Relaxed structures: amorphous SiO2/HfO2 with an oxide layer of 50% Li and 50% Y

Each slab has the added oxide between SiO2 below and HfO2 above. Learned potentials melted, quenched and relaxed it. DFT then relaxed only its middle, for up to 12 steps.

A slab (Hf24Li4O104Si24Y4), relaxed in r2SCAN:
160
Lattice="10.5 0 0 0 10.5 0 0 0 28" pbc="T T F"
O 7.79 6.24 5.084
O 4.939 6.402 5.136
O 10.41 6.859 5.075
O 6.233 4.165 5.31
O 9.533 4.225 5.415
O 0.733 9.463 5.446
O 2.525 7.428 5.459
O 2.498 0.951 5.625
Si 6.339 5.727 5.64
O 10.414 1.648 5.731
O 7.831 2.153 5.706
Si 9.263 5.832 5.667
Si 0.988 7.881 5.795
O 5.089 1.95 5.868
Si 1.001 0.464 6.072
Si 9.294 2.764 6.141
Si 6.422 2.822 6.177
Si 3.802 6.824 6.252
Si 3.625 1.691 6.536
O 2.949 3.075 7.023
O 6.349 5.993 7.246
O 4.55 7.909 7.217
O 3.467 5.588 7.285
O 9.305 6.053 7.291
O 0.857 7.606 7.397
O 1.061 4.887 7.634
O 0.977 0.293 7.678
O 7.126 8.416 7.721
O 3.947 0.714 7.77
O 9.174 3.035 7.764
O 6.599 3.22 7.764
Si 2.572 4.368 7.897
Si 0.24 6.236 8.027
Si 5.906 7.375 7.952
O 9.079 9.995 8.41
O 6.504 0.295 8.514
Li 2.77 9.666 8.621
Si 7.905 3.385 8.741
Si 7.565 9.588 8.74
Si 5.023 0.768 9.037
Si 0.044 10.447 8.986
O 2.754 4.239 9.486
O 5.634 7.171 9.531
O 8.004 4.834 9.557
O 0.057 6.436 9.587
O 4.408 9.873 9.741
O 10.383 1.317 9.785
O 4.908 2.086 9.822
O 7.867 2.312 9.938
O 0.92 9.45 9.916
O 7.48 8.911 10.243
Si 6.418 7.806 10.801
Si 2.339 4.117 11.056
Si 7.968 5.191 11.148
O 1.26 2.922 11.202
Si 0.249 6.368 11.177
Si 0.233 1.706 11.308
Si 4.18 9.579 11.327
O 2.805 8.743 11.394
O 1.573 5.518 11.521
Li 4.768 2.3 11.56
Si 7.82 2.324 11.567
O 7.122 6.544 11.561
Si 1.276 9.211 11.697
O 9.423 5.622 11.795
O 0.246 7.866 11.791
O 5.39 8.55 11.817
O 0.776 0.322 12.029
O 3.582 3.909 12.031
O 7.445 3.903 11.96
O 9.372 2.124 12.067
O 4.191 0.403 12.177
O 6.825 1.28 12.188
Li 9.942 9.569 13.293
O 1.417 9.15 13.438
Y 5.575 0.485 13.855
O 1.829 2.383 13.909
O 5.451 2.715 14.123
Y 3.441 3.71 14.173
O 8.345 8.924 14.21
Y 8.544 6.652 14.368
Hf 1.622 0.625 14.598
O 3.601 0.17 14.78
O 10.089 0.265 14.771
O 0.062 6.075 14.779
Y 1.832 7.457 14.868
O 7.523 0.975 15.045
O 7.227 5.094 15.092
O 3.22 5.776 15.064
Si 8.626 10.241 15.185
Hf 6.748 2.926 15.574
O 2.216 9.052 16.369
O 1.926 1.266 16.528
O 5.165 1.639 16.471
O 8.882 3.844 16.536
O 1.797 4.033 16.639
O 5.406 4.115 16.693
Hf 0.056 5.147 16.674
O 5.323 9.429 16.695
O 8.508 9.71 16.691
O 5.31 6.615 16.837
O 8.866 6.709 16.77
Hf 3.732 0.198 16.851
Hf 3.528 5.569 17.108
O 1.444 6.614 17.088
Li 6.832 0.161 17.212
Hf 7.033 5.612 17.155
O 7.191 2.015 17.698
Hf 1.788 2.6 18.122
Hf 5.311 8.181 18.23
Hf 1.886 8.293 18.211
Hf 8.617 8.421 18.206
Hf 5.248 2.786 18.257
Hf 8.914 2.865 18.321
O 0.004 1.759 18.363
O 3.577 1.64 18.458
O 3.521 7.022 18.48
O 7.074 7.091 18.521
O 3.604 4.199 18.633
O 10.43 4.441 18.629
O 0.029 9.003 18.645
O 7.063 4.32 18.727
O 3.514 9.536 18.669
O 7.011 9.569 18.782
O 1.787 3.102 20.358
O 5.285 3.101 20.358
O 8.786 3.101 20.36
O 1.784 8.351 20.36
O 5.286 8.351 20.362
O 8.786 8.351 20.362
O 1.787 0.377 20.554
O 5.289 0.376 20.554
O 8.786 0.375 20.559
O 1.789 5.627 20.552
O 5.286 5.626 20.555
O 8.787 5.624 20.558
Hf 0.038 4.513 20.843
Hf 3.537 4.512 20.843
Hf 7.035 4.513 20.843
Hf 0.037 9.762 20.846
Hf 3.537 9.763 20.843
Hf 7.036 9.762 20.848
Hf 1.788 1.849 21.942
Hf 5.287 1.847 21.942
Hf 8.787 1.847 21.943
Hf 1.788 7.096 21.942
Hf 5.286 7.097 21.944
Hf 8.788 7.097 21.944
O 0.037 3.139 22.313
O 3.536 3.14 22.315
O 7.033 3.139 22.314
O 0.037 8.387 22.316
O 3.533 8.39 22.314
O 7.036 8.389 22.319
O 0.037 0.7 22.369
O 3.538 0.7 22.368
O 7.036 0.7 22.373
O 0.04 5.947 22.368
O 3.537 5.949 22.371
O 7.035 5.95 22.368

A slab (Hf24Li4O104Si24Y4), relaxed in r2SCAN:
160
Lattice="10.5 0 0 0 10.5 0 0 0 28" pbc="T T F"
O 7.074 5.351 5.139
O 8.519 3.264 5.21
O 4.987 6.878 5.299
O 9.658 9.838 5.331
O 0.181 1.954 5.479
O 0.359 4.674 5.491
O 10.15 7.222 5.502
O 5.812 2.971 5.577
O 3.707 4.437 5.614
O 2.232 6.563 5.569
O 7.643 7.976 5.58
Si 7.146 3.866 5.808
Si 6.57 6.749 5.79
Si 9.993 3.36 5.902
Si 3.713 6.039 5.962
Si 9.18 8.419 6.007
Si 0.029 0.477 6.13
Si 0.732 6.16 6.071
O 3.584 1.677 6.222
Si 4.358 3.107 6.311
O 1.559 10.446 6.339
Si 2.772 0.63 7.181
O 7.267 3.893 7.432
O 6.54 6.491 7.378
O 9.819 3.483 7.513
O 9.779 0.637 7.575
O 3.912 6.239 7.566
O 9.44 8.628 7.626
O 0.684 6.24 7.701
O 3.672 9.899 7.782
O 4.418 3.445 7.881
O 2.139 1.494 8.409
Si 8.556 4.02 8.387
Si 5.299 6.483 8.39
O 8.817 5.601 8.71
Si 9.726 9.904 8.651
O 5.25 8 9.009
Si 10.407 5.965 9.091
Si 4.033 9.108 9.141
O 5.485 5.213 9.41
O 0.665 10.031 9.402
Si 4.564 3.819 9.453
Si 1.385 0.959 9.728
O 2.798 8.337 9.767
O 8.557 9.98 9.768
O 8.613 3.315 9.873
O 0.396 4.625 9.876
Li 6.577 9.324 9.913
O 0.373 7.215 10.016
O 4.796 10.254 10.002
O 0.321 2.01 10.214
O 4.974 2.383 10.159
O 3.298 4.268 10.354
Si 10.124 3.393 10.586
O 2.598 0.843 10.761
Si 4.235 1.075 10.85
Si 1.738 7.667 10.813
O 2.47 6.438 11.527
Si 8.413 10.034 11.509
O 6.848 9.684 11.656
Si 3.241 5.044 11.809
O 1.394 8.825 11.906
O 9.323 8.796 12.019
O 8.884 0.933 12.131
Li 7.67 2.348 12.146
O 10.133 3.572 12.183
O 4.368 0.871 12.39
O 4.669 5.33 12.477
Li 2.766 10.235 12.697
O 2.197 4.185 12.756
Si 0.117 8.543 12.978
Si 0.877 3.339 13.297
O 0.177 7.033 13.327
O 6.415 1.928 13.444
O 1.004 1.781 13.621
Y 5.82 10.224 13.604
O 3.767 9.489 14.144
O 0.286 9.544 14.212
Y 9.43 0.808 14.403
Hf 5.44 5.79 14.381
O 7.766 9.998 14.432
O 6.978 4.288 14.499
Si 5.972 2.95 14.557
O 0.518 4.134 14.643
Y 1.582 6.1 14.612
O 4.475 3.679 14.699
O 3.684 6.518 14.777
Li 2.19 1.064 15.012
O 5.925 7.642 15.065
Hf 3.998 8.471 15.762
O 6.191 2.268 16.038
O 1.97 7.655 16.203
O 9.233 2.487 16.298
Y 7.591 8.972 16.337
O 2.192 2.477 16.404
O 9.458 7.715 16.404
O 5.462 9.952 16.384
O 2.198 10.249 16.448
O 5.662 4.997 16.543
O 9.469 10.394 16.469
O 2.171 5.004 16.56
O 9.236 4.965 16.643
Hf 3.836 3.738 16.738
Hf 0.436 3.667 16.839
Hf 7.578 3.712 16.845
Hf 0.514 9.008 16.804
O 4.109 7.405 17.685
Hf 5.702 0.778 17.946
O 4.177 2.216 17.947
O 7.361 7.366 17.905
Hf 2.306 1.004 18.003
Hf 2.249 6.431 18.047
Hf 9.261 6.447 17.993
Hf 9.204 1.11 18.052
Hf 5.734 6.292 18.116
O 0.461 2.212 18.227
O 7.469 2.236 18.202
O 0.561 7.547 18.334
O 7.502 10.191 18.388
O 3.917 4.94 18.479
O 7.418 4.904 18.5
O 0.519 4.99 18.463
O 0.541 10.206 18.502
O 3.978 10.288 18.569
O 2.235 0.855 20.143
O 5.74 0.852 20.142
O 9.237 0.854 20.146
O 2.234 6.106 20.144
O 5.739 6.102 20.14
O 9.24 6.103 20.14
O 2.238 3.576 20.339
O 5.738 3.574 20.333
O 9.239 3.575 20.341
O 2.237 8.827 20.341
O 5.739 8.824 20.336
O 9.237 8.826 20.336
Hf 0.488 4.691 20.628
Hf 3.988 4.69 20.624
Hf 7.489 4.689 20.622
Hf 0.486 9.941 20.628
Hf 3.989 9.939 20.625
Hf 7.488 9.941 20.627
Hf 2.238 2.103 21.728
Hf 5.738 2.104 21.725
Hf 9.237 2.103 21.732
Hf 2.237 7.354 21.729
Hf 5.738 7.352 21.725
Hf 9.237 7.353 21.726
O 0.487 0.809 22.103
O 3.987 0.807 22.097
O 7.488 0.809 22.102
O 0.486 6.058 22.102
O 3.99 6.056 22.098
O 7.489 6.058 22.095
O 3.989 3.249 22.151
O 0.488 3.251 22.155
O 7.484 3.251 22.153
O 0.485 8.501 22.154
O 3.989 8.498 22.152
O 7.487 8.5 22.153

A slab (Hf24Li4O104Si24Y4), relaxed in r2SCAN:
160
Lattice="10.5 0 0 0 10.5 0 0 0 28" pbc="T T F"
O 1.726 0.815 5.239
O 8.563 4.352 5.292
O 4.494 1.259 5.438
O 8.873 7.211 5.372
O 9.904 9.843 5.36
O 7.326 1.817 5.563
O 9.898 2.016 5.597
O 2.766 3.223 5.62
O 5.592 3.574 5.844
Si 0.227 0.651 5.901
Si 2.967 1.622 5.931
Si 8.208 5.837 5.948
O 6.58 5.995 5.901
Si 8.563 2.838 5.978
Si 5.797 2.002 6.106
O 1.761 5.754 6.125
Si 9.53 8.482 6.188
Si 2.728 4.519 6.574
Si 5.654 4.928 6.709
O 0.451 7.987 6.742
O 4.114 5.325 6.835
Si 1.43 6.865 7.276
O 8.553 8.902 7.401
O 0.432 0.506 7.517
O 2.876 1.287 7.525
O 8.64 5.703 7.519
O 8.455 3.114 7.592
O 5.712 1.647 7.676
O 2.737 7.598 7.906
O 2.188 3.916 7.989
O 6.353 4.644 8.156
Si 7.969 4.474 8.366
Si 1.719 0.686 8.5
O 0.811 6.047 8.528
O 6.681 10.021 8.819
Si 8.082 9.222 8.898
Si 6.03 0.983 9.128
O 2.505 9.95 9.123
Si 1.786 4.916 9.189
Si 2.4 8.38 9.343
O 7.639 7.806 9.628
O 1.097 1.608 9.653
O 3.178 5.497 9.753
O 9.313 9.814 9.775
O 8.442 4.535 9.882
O 0.931 8.195 9.995
O 4.713 0.681 10.067
O 6.991 1.885 10.089
O 1.079 4.214 10.418
O 5.559 6.401 10.41
O 3.536 7.974 10.451
Si 3.999 6.417 10.764
Si 6.826 7.289 10.925
Si 10.369 9.128 10.851
Si 1.193 1.34 11.241
Li 4.866 9.203 11.28
Si 8.337 4.737 11.475
Si 4.22 1.204 11.571
O 2.71 1.727 11.593
O 0.744 10.338 11.551
Si 6.817 2.119 11.734
O 7.683 6.18 11.809
O 5.204 2.429 11.942
Si 0.616 3.994 11.919
O 9.659 8.294 11.963
O 6.442 8.387 12.018
O 0.315 2.41 12.104
O 7.532 3.525 12.123
O 9.793 4.843 12.155
O 3.69 5.999 12.275
O 4.293 10.432 12.548
O 7.222 0.904 12.653
O 1.709 4.348 13.087
Si 2.712 5.693 13.54
Y 8.385 7.749 13.537
O 1.689 6.912 13.746
Li 2.985 10.373 14.041
Y 5.956 10.294 14.101
O 2.459 1.639 14.721
O 9.116 6.003 14.696
O 3.582 5.2 14.783
Hf 1.152 3.11 14.953
O 7.159 8.706 14.982
O 9.894 2.488 15.214
O 9.798 8.553 15.246
O 4.237 9.141 15.192
O 5.208 1.41 15.26
Li 5.727 3.193 15.321
Hf 0.374 6.818 15.276
Li 5.693 7.607 15.539
O 1.166 5.01 15.75
Hf 3.654 1.665 16.444
O 7.035 3.435 16.685
O 4.468 3.572 16.73
Y 8.379 5.168 16.704
O 1.872 7.327 16.724
O 2.046 3.056 16.826
O 7.099 6.991 16.845
Hf 8.474 8.573 16.826
Y 8.664 1.922 16.925
Hf 3.209 5.152 16.873
O 4.441 6.798 16.855
Hf 3.478 8.648 16.908
O 7.651 10.436 16.938
O 2.51 10.464 16.967
O 9.798 6.739 17.248
O 9.644 3.849 17.817
O 4.962 1.439 18.106
O 10.368 1.424 18.107
O 10.245 9.031 18.097
O 5 8.911 18.191
Hf 5.879 3.431 18.37
Hf 0.858 3.258 18.468
Hf 5.894 6.824 18.458
Hf 0.789 7.222 18.461
Hf 1.146 10.492 18.474
Hf 6.332 10.477 18.491
O 4.677 5.124 18.637
O 1.828 5.248 18.629
O 7.237 5.199 18.844
O 7.372 1.778 18.938
O 2.227 8.649 18.931
O 7.455 8.637 18.904
O 2.21 1.706 19.027
O 0.967 3.446 20.557
O 6.217 3.446 20.563
O 0.965 6.947 20.558
O 6.215 6.948 20.563
O 0.964 10.445 20.558
O 6.213 10.447 20.564
O 3.496 3.447 20.757
O 8.744 3.447 20.76
O 3.493 6.946 20.757
O 8.742 6.95 20.761
O 3.492 10.447 20.758
O 8.742 10.448 20.761
Hf 2.381 1.697 21.041
Hf 7.631 1.698 21.049
Hf 2.383 5.195 21.042
Hf 7.632 5.198 21.047
Hf 2.38 8.696 21.042
Hf 7.629 8.698 21.05
Hf 4.967 3.446 22.147
Hf 10.219 3.447 22.145
Hf 4.965 6.945 22.148
Hf 10.218 6.947 22.145
Hf 4.964 10.446 22.148
Hf 10.218 10.446 22.145
O 1.013 1.698 22.513
O 6.262 1.696 22.52
O 1.014 5.195 22.513
O 6.262 5.196 22.517
O 1.013 8.697 22.516
O 6.261 8.697 22.522
O 3.82 1.697 22.57
O 9.072 1.698 22.573
O 3.821 5.197 22.571
O 9.074 5.199 22.573
O 3.82 8.697 22.569
O 9.073 8.699 22.574

A slab (Hf24Li4O104Si24Y4), relaxed in r2SCAN:
160
Lattice="10.5 0 0 0 10.5 0 0 0 28" pbc="T T F"
O 9.453 1.031 5.099
O 2.692 1.472 5.111
O 0.976 9.902 5.091
O 3.265 4.152 5.334
O 9.105 8.671 5.298
O 3.424 9.337 5.284
O 4.354 6.725 5.357
O 8.498 3.562 5.481
Si 9.963 10.041 5.61
O 0.69 3.065 5.729
Si 2.359 10.477 5.706
O 5.934 4.643 5.769
O 8.193 6.123 5.824
Si 9.647 2.476 5.894
Si 2.338 2.895 5.862
Si 4.397 5.188 5.972
Si 4.208 8.184 6.104
Si 7.524 4.675 6.209
Si 8.807 7.499 6.431
O 5.645 8.907 6.383
O 9.979 10.101 7.233
O 2.252 0.192 7.338
O 10.143 7.243 7.294
O 2.799 2.696 7.418
O 9.347 2.107 7.457
O 3.961 5.355 7.54
O 3.351 7.867 7.457
O 7.769 8.031 7.538
O 7.481 0.161 7.584
Si 6.704 9.219 7.568
O 7.533 4.379 7.795
Si 9.003 0.622 8.014
Si 2.952 1.328 8.283
Si 3.072 6.487 8.293
O 1.5 6.109 8.426
O 4.458 0.77 8.546
Si 0.089 6.844 8.801
O 5.811 8.899 8.895
Li 0.741 9.689 8.908
O 9.383 5.839 9.244
Si 8.074 4.874 9.282
O 9.474 0.377 9.534
O 3.838 6.885 9.667
O 2.441 1.182 9.803
O 0.492 8.036 9.782
O 6.751 5.589 9.915
Si 4.753 8.227 9.917
Si 3.946 0.482 10.156
O 8.557 3.651 10.238
O 3.627 9.365 10.235
Si 9.603 0.177 11.187
O 5.651 7.791 11.165
Si 6.387 6.346 11.305
O 4.674 1.078 11.391
O 8.462 9.539 11.556
O 0.555 10.265 11.696
O 9.3 1.645 11.8
Si 8.777 3.176 11.78
O 7.839 6.781 11.86
Y 1.704 8.353 11.945
O 5.42 5.452 12.231
O 7.308 3.105 12.45
Si 8.529 8.137 12.4
O 10.092 7.811 12.625
O 9.762 4.145 12.662
O 3.056 6.797 12.835
O 3.475 9.45 12.91
O 6.565 0.537 13.288
Si 4.231 5.821 13.31
Hf 4.471 0.502 13.384
Si 6.818 2.093 13.61
Li 0.846 0.189 13.796
O 3.539 4.453 13.836
O 2.987 1.78 13.976
O 5.336 2.601 14.037
O 8.012 8.274 13.956
Si 9.845 4.773 14.188
O 1.427 8.754 14.225
Li 7.968 10.289 14.442
O 0.226 6.053 14.532
O 4.987 6.644 14.529
Si 3.827 3.042 14.557
O 8.281 5.081 14.661
Hf 10.121 8.09 14.702
Y 3.411 8.261 14.847
O 7.818 2.113 14.859
O 9.783 10.075 15.082
O 10.174 3.557 15.273
O 4.653 10.101 15.273
Y 6.954 6.799 15.551
O 3.864 3.142 16.146
Hf 8.088 3.616 16.116
O 9.023 7.388 16.324
O 6.5 4.689 16.537
O 6.541 8.539 16.957
O 1.277 1.599 17.103
O 3.641 8.395 17.142
Y 10.238 10.474 17.148
O 6.019 1.422 17.25
O 1.335 5.048 17.217
O 0.833 8.42 17.153
Hf 5.121 9.96 17.226
Hf 0.262 3.348 17.262
O 8.964 2.169 17.471
O 9.223 4.759 17.528
Hf 10.321 6.569 17.63
Hf 5.118 3.659 17.658
O 4.223 5.391 18.033
O 8.64 10.178 18.473
O 3.582 10.463 18.511
Hf 2.283 8.662 18.585
Hf 7.406 1.334 18.708
Hf 2.375 1.482 18.813
Hf 2.558 4.933 18.826
Hf 7.559 8.339 18.797
O 3.588 3.066 18.895
O 9.136 7.084 19.036
O 6.494 3.189 19.145
Li 7.819 5.403 19.103
O 1.48 6.782 19.142
O 1.037 3.266 19.191
O 6.236 10.136 19.187
O 1.096 10.282 19.167
O 6.408 6.845 19.281
O 2.308 1.517 20.876
O 7.559 1.516 20.877
O 2.308 5.011 20.874
O 7.557 5.013 20.879
O 2.306 8.516 20.871
O 7.555 8.514 20.876
O 5.03 1.512 21.065
O 10.28 1.519 21.072
O 5.029 5.008 21.07
O 10.278 5.015 21.07
O 5.028 8.51 21.068
O 10.278 8.516 21.072
Hf 0.897 3.267 21.36
Hf 6.147 3.261 21.358
Hf 0.892 6.764 21.355
Hf 6.143 6.76 21.359
Hf 0.894 10.267 21.358
Hf 6.145 10.262 21.358
Hf 3.562 1.51 22.459
Hf 8.81 1.516 22.463
Hf 3.559 5.008 22.459
Hf 8.81 5.013 22.463
Hf 3.556 8.51 22.457
Hf 8.807 8.513 22.462
O 2.267 3.265 22.835
O 7.516 3.264 22.835
O 2.262 6.765 22.827
O 7.512 6.767 22.834
O 2.264 10.262 22.831
O 7.513 10.264 22.834
O 4.709 3.257 22.884
O 9.958 3.267 22.888
O 4.703 6.759 22.883
O 9.954 6.763 22.884
O 4.706 10.261 22.881
O 9.955 10.266 22.883

A slab (Hf24Li4O104Si24Y4), relaxed in r2SCAN:
160
Lattice="10.5 0 0 0 10.5 0 0 0 28" pbc="T T F"
O 9.097 1.572 5.116
O 8.231 4.339 5.205
O 7.171 6.848 5.207
O 8.261 9.441 5.262
O 0.413 10.182 5.506
Si 9.341 0.075 5.768
Si 8.939 3.014 5.908
O 5.529 4.785 5.877
Si 7.1 5.345 5.887
Si 7.196 8.347 5.894
O 5.653 8.899 5.912
O 3.192 10.084 5.857
O 5.599 0.946 6.091
O 2.897 3.779 6.33
O 10.487 3.394 6.419
Si 4.717 10.113 6.477
Si 1.708 10.411 6.489
O 1.726 1.472 6.928
O 7.702 2.66 6.932
Si 4.393 4.19 6.935
Si 1.526 3.075 6.993
Si 6.295 1.896 7.229
O 9.164 0.213 7.385
O 7.541 5.536 7.447
O 7.702 8.119 7.424
O 5.116 2.912 7.631
O 1.435 9.415 7.746
O 4.487 10.1 8.086
O 4.138 5.215 8.168
O 6.744 0.899 8.42
Si 7.386 6.855 8.39
O 1.603 3.578 8.526
Si 8.28 0.438 8.706
O 3.124 7.591 8.69
O 5.848 6.997 8.889
Si 4.316 6.531 9.075
Si 2.134 8.834 9.094
O 9.052 1.639 9.473
O 8.393 6.66 9.608
Si 4.546 10.261 9.685
O 8.111 9.754 9.826
O 3.008 9.847 10.022
Si 1.715 3.619 10.123
O 0.928 8.502 10.144
O 4.79 1.269 10.176
O 9.039 4.169 10.152
O 5.565 9.201 10.358
Si 9.48 2.687 10.621
O 1.531 5.195 10.568
O 0.6 2.663 10.744
Si 8.276 5.471 10.744
O 3.984 6.197 10.656
O 3.105 3.112 10.752
Si 7.046 9.47 11.043
O 6.763 5.176 11.103
Si 4.181 2.102 11.428
Si 2.582 5.986 11.489
Si 0.978 8.659 11.763
O 7.515 8.18 11.93
O 9.081 6.033 12.047
O 6.687 0.127 12.076
O 8.989 2.309 12.089
O 2.062 7.435 12.17
O 5.235 2.972 12.267
O 10.071 8.394 12.449
O 1.399 10.079 12.416
O 3.628 0.957 12.451
Y 5.409 5.258 12.724
Si 8.767 7.473 12.735
O 3.016 5.191 12.809
Y 7.139 1.944 13.044
Li 5.215 9.299 13.11
Li 10.158 1.185 13.286
O 4.825 7.379 13.346
Si 2.404 0.457 13.411
O 1.644 1.766 13.974
O 6.958 4.425 14.104
O 8.601 0.523 14.204
Hf 3.079 7.074 14.265
O 8.492 7.327 14.312
O 3.061 9.781 14.388
O 1.315 6.003 14.772
Li 6.47 7.659 14.753
Y 2.176 4.012 14.865
O 5.87 9.552 14.906
O 4.11 5.452 14.967
O 6.605 2.138 15.258
Si 7.085 3.671 15.498
Hf 7.589 10.317 15.635
Y 9.91 6.518 15.987
O 3.532 7.723 16.121
Hf 4.233 9.754 16.15
O 8.517 3.784 16.284
O 3.368 1.077 16.454
O 0.764 3.996 16.669
O 6.085 4.255 16.724
O 6.05 7.389 16.656
O 3.424 4.008 16.798
O 0.694 7.931 16.8
O 8.377 8.732 16.787
O 0.673 0.881 16.933
Hf 4.653 5.981 16.881
O 5.799 0.55 17.062
O 8.59 0.839 17.093
Li 10.233 9.594 17.232
Hf 4.62 2.415 17.271
Hf 9.995 2.445 17.281
O 8.541 6.063 17.876
O 3.258 9.482 17.996
Hf 7.28 7.717 18.175
Hf 2.087 0.69 18.3
O 3.255 6.12 18.265
Hf 1.938 7.808 18.293
Hf 2.015 4.331 18.365
Hf 7.507 4.424 18.384
Hf 7.207 0.924 18.498
O 3.319 2.376 18.713
O 8.588 2.728 18.724
O 6.038 2.595 18.796
O 6.067 5.935 18.806
O 0.861 5.975 18.848
O 0.785 2.603 18.866
O 0.852 9.54 18.915
O 6.559 9.504 18.906
O 2.035 0.778 20.503
O 7.287 0.786 20.51
O 2.037 4.282 20.504
O 7.287 4.276 20.51
O 2.036 7.78 20.508
O 7.286 7.78 20.509
O 4.759 0.782 20.699
O 10.008 0.78 20.699
O 4.759 4.279 20.703
O 10.009 4.282 20.701
O 4.76 7.78 20.703
O 10.008 7.781 20.702
Hf 0.623 2.531 20.985
Hf 5.876 2.531 20.995
Hf 0.624 6.032 20.991
Hf 5.873 6.029 20.993
Hf 0.624 9.531 20.989
Hf 5.873 9.532 20.99
Hf 3.287 0.779 22.088
Hf 8.539 0.78 22.093
Hf 3.287 4.278 22.091
Hf 8.539 4.279 22.094
Hf 3.288 7.779 22.092
Hf 8.538 7.78 22.093
O 1.993 2.531 22.458
O 4.434 2.528 22.517
O 7.244 2.533 22.473
O 9.687 2.529 22.514
O 1.993 6.031 22.466
O 4.435 6.029 22.517
O 7.244 6.032 22.465
O 9.685 6.03 22.517
O 1.993 9.534 22.463
O 4.434 9.53 22.514
O 7.244 9.534 22.463
O 9.685 9.531 22.517

A slab (Hf24Li4O104Si24Y4), relaxed in r2SCAN:
160
Lattice="10.5 0 0 0 10.5 0 0 0 28" pbc="T T F"
O 8.393 4.509 5.097
O 8.244 7.063 5.087
O 7.973 9.884 5.171
O 0.347 5.81 5.308
O 7.394 2.097 5.439
O 5.726 4.216 5.572
O 3.001 4.612 5.601
Si 9.213 5.822 5.623
O 9.852 1.128 5.775
Si 8.248 0.815 5.947
Si 7.237 3.66 5.875
Si 8.273 8.459 5.928
O 0.649 3.451 6.018
Si 1.443 4.853 6.111
O 4.195 2.248 6.208
Si 4.308 3.884 6.295
O 9.821 8.393 6.365
Si 0.405 1.994 6.655
O 1.873 1.411 6.906
O 9.158 5.789 7.25
O 1.326 9.439 7.175
Si 3.43 1.327 7.295
O 7.431 8.527 7.343
O 3.8 10.243 7.4
O 7.784 0.582 7.501
O 7.485 3.846 7.488
O 1.698 5.361 7.642
Si 0.031 8.687 7.768
O 4.382 4.26 7.899
O 3.086 7.684 7.962
Si 2.68 9.255 8.023
O 10.147 2.132 8.05
Si 8.338 4.94 8.346
Si 7.905 9.722 8.382
Si 1.965 6.646 8.581
O 0.535 7.417 8.638
O 9.495 9.501 8.712
O 3.798 1.893 8.768
Li 7.293 2.145 8.791
O 1.702 3.43 9.196
Si 3.189 4.217 9.204
O 9.508 4.214 9.203
Si 0.123 3.055 9.334
O 7.618 5.861 9.443
O 2.397 9.743 9.541
O 6.922 9.702 9.605
O 2.776 5.767 9.704
O 6.146 2.063 10.09
Si 4.602 2.052 10.203
O 4.01 3.624 10.498
O 10.318 2.318 10.72
Si 8.069 6.213 11.009
O 3.861 0.897 11.094
Si 6.806 9.044 11.094
Si 2.682 10.284 11.062
O 7.963 7.87 11.177
O 5.382 8.355 11.306
O 1.315 0.408 11.647
O 9.467 5.793 11.609
Li 4.731 5.149 11.674
O 6.849 5.561 11.879
O 2.966 8.995 11.969
Si 0.197 1.49 12.068
O 7.071 10.262 12.073
Si 4.273 8.168 12.519
O 9.424 0.707 12.632
O 3.94 6.613 12.699
Li 9.294 8.008 12.686
O 0.742 2.5 13.208
Si 8.027 0.188 13.326
Si 6.816 5.285 13.5
O 5.691 4.137 13.635
Y 0.066 5.281 13.569
O 0.082 7.321 13.778
O 4.01 2.081 13.944
O 4.744 8.955 13.862
O 8.384 9.246 14.008
O 8.266 4.906 14.141
O 7.29 1.335 14.166
O 2.172 4.585 14.313
O 6.216 6.555 14.277
Hf 2.243 2.593 14.577
Y 4.101 5.643 14.748
Hf 5.692 2.42 14.943
Y 0.426 8.945 15.115
O 2.151 0.385 15.389
Y 7.039 8.222 15.474
Li 9.829 2.118 15.604
O 2.431 8.067 15.636
Hf 3.786 9.622 15.557
O 10.046 4.496 15.738
O 9.746 0.232 15.784
Si 8.421 4.856 15.94
O 5.121 0.752 16.026
O 4.58 3.772 16.079
O 7.316 3.612 16.174
O 8.059 6.451 16.198
O 1.201 2.544 16.308
O 5.2 8.47 16.508
O 3.801 6.208 16.822
O 0.035 7.618 16.781
Hf 1.775 6.632 17.167
O 8.203 8.795 17.422
Hf 9 0.149 17.522
Hf 1.918 1.027 17.537
O 9.388 2.262 17.521
O 3.383 10.017 17.636
O 7.209 1.089 17.664
O 2.16 4.606 17.65
O 8.701 4.825 17.728
Hf 0.266 3.831 17.805
O 3.513 2.115 17.955
Hf 4.136 4.301 17.996
Hf 5.147 0.753 18.081
Hf 8.989 6.977 18.076
Hf 7.737 3.104 18.253
Hf 4.448 7.798 18.299
O 0.388 10.226 18.357
O 5.74 2.803 18.62
O 0.263 5.833 18.626
O 5.349 6.008 18.7
O 2.447 7.462 18.731
O 1.065 2.348 18.895
O 5.609 9.461 18.99
O 7.736 6.814 19.72
O 9.945 7.91 19.86
O 9.305 3.617 19.967
O 4.297 4.248 20.255
Hf 0.222 9.778 20.329
O 4.314 0.868 20.415
O 6.928 0.866 20.364
O 9.635 0.971 20.392
O 6.825 4.313 20.373
O 4.364 7.718 20.379
O 1.543 4.341 20.598
Hf 0.873 6.337 20.58
Hf 5.804 2.595 20.75
Hf 5.91 6.128 20.78
O 1.615 0.682 20.922
Hf 0.472 2.539 20.857
O 1.636 8.285 21.128
Hf 5.711 9.807 21.093
Hf 8.485 7.549 21.452
O 6.51 8.076 21.582
Hf 8.397 4.241 21.776
O 9.789 5.974 21.788
Hf 8.264 0.928 21.929
Hf 3.09 4.343 21.9
O 9.225 9.449 21.891
Hf 3.33 7.69 22.037
Hf 3.19 1.064 22.061
O 4.437 2.665 22.291
O 7.158 2.68 22.259
O 7.359 5.915 22.278
O 4.516 5.956 22.299
O 2.061 6.099 22.341
O 9.633 2.598 22.41
O 1.959 2.674 22.463
O 3.891 9.645 22.486
O 6.648 10.485 22.668
